Relaxed surfaces of SrGeTeO6 (P312)

Miller indices refer to the conventional cell with roughly a = 5.1 Å, c = 5.4 Å. A slab's termination, or an adsorbate's site, needn't be the most stable one. Unless it was free, the lattice is the bulk crystal's, which may come from another functional.

A (10-11) slab (3 Ge, 18 O, 3 Sr and 3 Te atoms), relaxed in r2SCAN with the first 9 atoms held:
27
Lattice="5.0791 0 0 2.5395 6.9968 0 0 0 24.4129" pbc="T T F"
O 6.06 4.464 11.121
O 4.471 0.176 11.193
Ge 2.54 5.426 11.643
O 3.49 3.803 11.939
Sr 2.54 1.466 12.213
O 4.098 6.138 12.474
Te 5.079 4.504 12.783
O 5.687 2.734 13.261
O 6.668 5.476 13.292
O 1.071 0.358 7.777
O 2.139 2.974 7.805
Ge 2.511 1.434 8.451
O 6.032 6.75 8.464
Sr 5.244 4.222 8.613
O 4.19 1.996 9.216
Te 5.11 0.309 9.351
O 3.145 5.503 9.849
O 1.596 1.246 10.053
O 3.602 1.605 14.462
O 4.515 4.403 14.674
Ge 5.125 2.653 15.061
O 0.968 0.995 15.328
Sr 2.465 5.696 15.55
O 1.618 3.27 15.983
Te 2.64 1.624 16.066
O 4.142 2.626 16.687
O 2.996 0.018 16.849

A (11-22) slab (6 Ge, 36 O, 6 Sr and 6 Te atoms), relaxed in r2SCAN:
54
Lattice="7.4434 0 0 0 8.7972 0 0 0 27.0392" pbc="T T F"
O 2.105 4.43 7.881
O 0.197 2.461 8.53
O 0.175 6.347 8.63
Sr 5.871 4.624 9.004
Te 1.852 2.995 9.099
Ge 1.741 5.844 9.13
O 3.763 2.738 9.248
O 3.645 6.054 9.236
O 4.179 0.003 9.523
O 1.463 4.398 10.322
O 1.909 1.557 10.374
O 1.848 7.202 10.449
Sr 7.318 8.73 10.375
Ge 3.794 1.439 10.679
Te 3.745 7.341 10.697
O 5.625 1.71 11.084
O 5.615 7.001 11.059
O 5.809 4.402 11.424
O 3.498 0.023 11.889
O 3.606 2.69 12.126
O 3.62 6.079 12.171
Te 5.463 2.917 12.606
Ge 5.444 5.84 12.608
Sr 1.827 4.396 12.766
O 7.294 6.005 13.028
O 7.329 2.743 13.064
O 0.14 8.79 13.245
O 5.058 4.391 13.795
O 5.348 1.607 14.012
O 5.314 7.141 13.975
Sr 3.371 8.795 14.273
Ge 7.198 1.441 14.431
Te 7.179 7.316 14.433
O 1.579 1.68 14.868
O 1.592 7.089 14.913
O 1.701 4.421 15.15
O 6.833 0.003 15.615
O 7.027 2.602 15.98
O 7.017 6.108 15.955
Te 1.454 2.942 16.343
Ge 1.405 5.837 16.36
O 3.351 2.803 16.59
Sr 5.324 4.331 16.665
O 3.29 5.956 16.666
O 3.736 8.796 16.717
O 1.02 4.402 17.517
O 1.553 1.656 17.803
O 1.436 7.136 17.792
Ge 3.458 1.446 17.909
Te 3.347 7.394 17.94
Sr 6.771 0.225 18.035
O 5.024 1.949 18.409
O 5.001 6.86 18.509
O 3.094 0.032 19.158

A (2-1-12) slab (6 Ge, 36 O, 6 Sr and 6 Te atoms), relaxed in r2SCAN:
54
Lattice="7.4434 0 0 0 8.7972 0 0 0 25.262" pbc="T T F"
O 1.281 4.432 7.468
O 3.428 1.745 7.786
O 3.717 6.677 7.877
O 0.549 1.836 8.004
O 0.747 6.957 7.994
Sr 5.602 4.631 8.137
Te 2.112 2.888 8.287
Ge 2.272 5.847 8.275
O 3.313 4.271 8.837
O 6.502 8.79 9.48
Sr 3.993 8.617 9.556
Ge 0.156 1.477 9.824
O 6.21 2.786 9.781
O 6.318 6.072 9.846
Te 0.32 7.351 9.82
O 1.826 6.13 10.047
O 1.461 0.071 10.084
O 1.603 2.701 10.089
O 4.779 4.501 11.439
O 4.428 1.728 11.64
O 7.28 1.618 11.684
Te 5.911 2.97 11.699
O 4.603 7.167 11.666
O 7.442 7.153 11.719
Sr 2.278 4.42 11.783
Ge 6.027 5.9 11.755
O 7.181 4.409 11.985
O 3.019 0.01 13.277
Sr 0.479 0.021 13.479
Ge 4.173 1.501 13.507
O 2.758 2.754 13.543
O 5.597 2.769 13.596
O 2.92 6.017 13.578
O 5.772 6.126 13.622
Te 4.289 7.369 13.563
O 5.421 0.103 13.823
O 0.93 1.731 15.215
O 1.295 4.47 15.178
O 1.154 7.1 15.173
O 3.882 1.673 15.416
Te 2.437 2.952 15.442
Ge 2.601 5.876 15.438
O 3.99 7.185 15.481
Sr 6.207 4.218 15.706
O 3.698 4.391 15.782
O 6.887 8.669 16.425
Ge 0.484 1.448 16.987
Te 0.644 7.286 16.975
Sr 4.598 0.233 17.125
O 2.009 2.559 17.268
O 2.207 6.235 17.258
O 6.483 2.278 17.385
O 6.772 6.143 17.476
O 1.476 0.033 17.794

A (0001) slab (6 Ge, 36 O, 6 Sr and 6 Te atoms), relaxed in r2SCAN:
54
Lattice="5.0791 0 0 0 8.7972 0 0 0 31.7237" pbc="T T F"
Sr 5.042 8.78 8.149
O 3.554 2.655 9.304
O 3.546 6.192 9.275
O 1.009 7.127 9.338
O 3.047 8.796 9.286
O 0.953 1.675 9.358
O 0.617 4.367 9.353
Te 2.548 1.503 10.44
Ge 5.062 2.964 10.392
Te 5.072 5.829 10.381
Ge 2.556 7.298 10.427
O 4.144 1.669 11.502
O 1.545 2.743 11.499
O 4.426 4.383 11.492
O 1.583 6.075 11.477
O 4.122 7.139 11.48
O 1.951 8.779 11.476
Sr 2.525 4.413 13.142
Sr 0.015 8.784 13.142
O 0.947 1.681 14.782
O 3.515 2.741 14.786
O 0.607 4.38 14.793
O 3.494 6.08 14.79
O 0.986 7.126 14.786
O 3.148 8.78 14.779
Te 2.537 1.466 15.855
Ge 5.075 2.932 15.861
Te 0.002 5.865 15.869
Ge 2.544 7.331 15.862
O 4.125 1.681 16.934
O 1.553 2.727 16.938
O 4.471 4.382 16.945
O 1.593 6.08 16.941
O 4.103 7.14 16.938
O 1.932 8.779 16.931
Sr 0.015 0.014 18.582
Sr 2.524 4.385 18.582
O 0.956 1.676 20.247
O 3.497 2.741 20.243
O 0.589 4.381 20.248
O 3.475 6.067 20.222
O 0.994 7.141 20.224
O 3.193 8.782 20.232
Te 2.547 1.43 21.343
Ge 5.062 2.9 21.297
Te 5.071 5.901 21.284
Ge 2.557 7.363 21.332
O 4.073 1.793 22.448
O 1.53 2.728 22.385
O 4.571 4.397 22.438
O 1.586 6.073 22.366
O 4.065 7.053 22.419
O 1.923 8.765 22.371
Sr 2.577 4.382 23.574

A (10-12) slab (10 Ge, 60 O, 10 Sr and 10 Te atoms), relaxed in r2SCAN with the first 36 atoms held:
90
Lattice="10.1582 0 0 0 10.344 0 0 0 27.0391" pbc="T T F"
O 3.147 3.712 11.461
O 8.226 3.712 11.461
Te 2.54 5.54 11.596
Te 7.619 5.54 11.596
O 1.558 7.185 11.844
O 6.637 7.185 11.844
O 0.981 2.312 12.328
O 6.06 2.312 12.328
O 4.128 6.29 12.398
O 9.208 6.29 12.398
Sr 2.54 9.465 12.367
Sr 7.619 9.465 12.367
O 3.49 1.417 12.881
O 8.569 1.417 12.881
Ge 2.54 3.046 13.139
Ge 7.619 3.046 13.139
O 1.932 4.844 13.292
O 7.011 4.844 13.292
O 0.608 10.315 13.775
O 5.687 10.315 13.775
Te 0 1.799 13.91
Te 5.079 1.799 13.91
O 4.098 3.444 14.158
O 9.177 3.444 14.158
O 3.521 8.915 14.641
O 8.6 8.915 14.641
O 1.589 2.549 14.712
O 6.668 2.549 14.712
Sr 0 5.724 14.681
Sr 5.079 5.724 14.681
O 0.951 8.02 15.195
O 6.03 8.02 15.195
Ge 0 9.65 15.452
Ge 5.079 9.65 15.452
O 4.471 1.103 15.605
O 9.55 1.103 15.605
O 6.081 9.902 7.867
O 0.946 10.199 7.927
Sr 7.712 7.155 8.04
O 8.545 9.32 8.243
O 3.413 9.281 8.262
O 7.078 2.078 8.694
O 2.335 2.144 8.771
Ge 2.495 0.434 8.862
Ge 7.479 0.433 8.878
O 5.641 7.499 9.127
O 0.394 7.582 9.077
Te 4.998 9.353 9.331
Te 10.136 9.456 9.367
O 4.133 0.605 9.932
O 9.126 0.679 9.879
Sr 5 2.886 9.868
Sr 0.254 2.824 9.972
O 3.531 5.975 10.022
O 8.582 6.068 9.998
O 6.605 9.966 10.282
O 1.52 10.133 10.329
O 6.046 5.16 10.54
O 0.918 5.18 10.585
Ge 0.007 6.842 10.786
Ge 5.04 6.767 10.783
O 4.394 8.511 10.975
O 9.514 8.605 11.031
O 3.222 6.573 16.127
O 8.292 6.583 16.162
Te 2.532 8.392 16.224
Te 7.651 8.407 16.232
O 1.577 10.042 16.481
O 6.606 10.02 16.563
O 6.15 5.09 16.828
O 1.053 5.157 16.841
Sr 2.435 2.002 16.875
Sr 7.613 1.986 16.862
O 4.126 9.192 17.038
O 9.191 9.187 17.03
O 3.518 4.227 17.398
O 8.601 4.233 17.382
Ge 2.569 5.883 17.773
Ge 7.695 5.862 17.79
O 6.989 7.628 17.942
O 2.131 7.69 18.001
Te 5.179 4.511 18.317
Te 0.087 4.585 18.361
O 0.432 2.803 18.54
O 5.509 2.736 18.564
O 4.147 6.049 18.89
O 9.187 6.058 18.93
Sr 4.979 8.26 18.994
O 1.631 5.252 19.265
O 6.648 5.266 19.273
